Relaxed point defects in Hf6N (P-31m)

Each is one defect in a periodic cell, named by the atoms that it adds and removes. Nearby atoms may have rearranged, and its site needn't be the most stable one. Unless it was free, the lattice is the bulk crystal's, which may come from another functional.

Fe in place of one Hf atom (FeHf47N8, net moment 2.3 μB), relaxed in PBEsol:
56
Lattice="0 0 -10.1338 -5.5195 -9.56 0 -5.5195 9.56 0" pbc="T T T"
N -8.268 -4.789 -10.13
N -10.971 0 -10.096
N -5.581 0 -10.123
N -8.268 4.789 -10.13
Hf -6.453 -4.797 -8.861
Hf -9.145 -3.194 -8.864
Hf -3.668 -3.208 -8.851
Hf -6.489 -1.579 -8.866
Hf -3.747 0 -8.854
Hf -6.489 1.579 -8.866
Hf -9.145 3.194 -8.864
Hf -3.668 3.208 -8.851
Hf -6.453 4.797 -8.861
Hf -6.398 -8.021 -8.834
Fe -9.34 0 -8.831
Hf -6.398 8.021 -8.834
Hf -4.565 -4.798 -6.358
Hf -4.645 -1.569 -6.359
Hf -10.108 -1.53 -6.383
Hf -7.38 0 -6.403
Hf -10.108 1.53 -6.383
Hf -4.645 1.569 -6.359
Hf -4.565 4.798 -6.358
Hf -7.353 -3.237 -6.347
Hf -1.848 -3.202 -6.349
Hf -1.824 0 -6.336
Hf -7.353 3.237 -6.347
Hf -1.848 3.202 -6.349
N -2.763 -4.773 -5.066
N -5.545 0 -5.087
N 0 0 -5.08
N -2.763 4.773 -5.066
Hf -6.399 -7.992 -3.782
Hf -3.666 -6.351 -3.788
Hf -6.469 -4.787 -3.786
Hf -3.67 -3.209 -3.785
Hf -6.428 -1.561 -3.79
Hf -9.224 0 -3.782
Hf -3.709 0 -3.797
Hf -6.428 1.561 -3.79
Hf -3.67 3.209 -3.785
Hf -6.469 4.787 -3.786
Hf -3.666 6.351 -3.788
Hf -6.399 7.992 -3.782
Hf -4.557 -4.79 -1.277
Hf -7.357 -3.228 -1.289
Hf -1.848 -3.196 -1.268
Hf -4.63 -1.562 -1.274
Hf -7.37 0 -1.28
Hf -1.797 0 -1.256
Hf -4.63 1.562 -1.274
Hf -7.357 3.228 -1.289
Hf -1.848 3.196 -1.268
Hf -4.557 4.79 -1.277
Hf -10.096 -1.552 -1.238
Hf -10.096 1.552 -1.238

Fe in place of one N atom (FeHf48N7), relaxed in PBEsol:
56
Lattice="0 0 -10.1338 -5.5195 -9.56 0 -5.5195 9.56 0" pbc="T T T"
Fe -11.035 0.002 -10.104
Hf -6.477 -4.759 -8.853
Hf -9.195 -3.186 -8.875
Hf -3.67 -3.23 -8.852
Hf -6.398 -1.563 -8.852
Hf -3.675 0.002 -8.874
Hf -6.398 1.568 -8.853
Hf -9.194 3.19 -8.876
Hf -3.669 3.235 -8.851
Hf -6.477 4.765 -8.853
Hf -6.485 -7.88 -8.71
Hf -9.096 0.003 -8.71
Hf -6.483 7.885 -8.71
Hf -4.576 -4.79 -6.357
Hf -7.375 -3.195 -6.357
Hf -4.595 -1.569 -6.355
Hf -4.595 1.573 -6.357
Hf -7.375 3.2 -6.357
Hf -4.576 4.795 -6.356
Hf -7.385 -6.318 -6.316
Hf -10.123 -1.574 -6.34
Hf -7.294 0.003 -6.316
Hf -1.818 0.003 -6.34
Hf -10.123 1.578 -6.341
Hf -7.385 6.323 -6.317
N -8.276 -4.775 -5.065
N -11.035 0.002 -5.068
N -5.511 0.003 -5.065
N -8.276 4.78 -5.066
Hf -6.424 -7.981 -3.795
Hf -6.457 -4.786 -3.775
Hf -9.167 -3.231 -3.812
Hf -3.658 -3.198 -3.777
Hf -6.432 -1.568 -3.776
Hf -9.215 0.004 -3.794
Hf -3.73 0.003 -3.811
Hf -6.432 1.573 -3.775
Hf -9.167 3.237 -3.812
Hf -3.658 3.203 -3.777
Hf -6.457 4.791 -3.776
Hf -6.425 7.985 -3.795
Hf -10.081 -1.652 -1.416
Hf -1.903 0.001 -1.417
Hf -10.08 1.656 -1.415
Hf -7.36 -6.364 -1.261
Hf -4.557 -4.763 -1.279
Hf -7.361 -3.224 -1.279
Hf -4.627 -1.566 -1.279
Hf -7.347 0.002 -1.26
Hf -4.627 1.57 -1.279
Hf -7.361 3.229 -1.279
Hf -4.557 4.768 -1.28
Hf -7.359 6.37 -1.263
N -8.277 -4.774 0
N -5.51 0.002 0.001
N -8.276 4.78 0
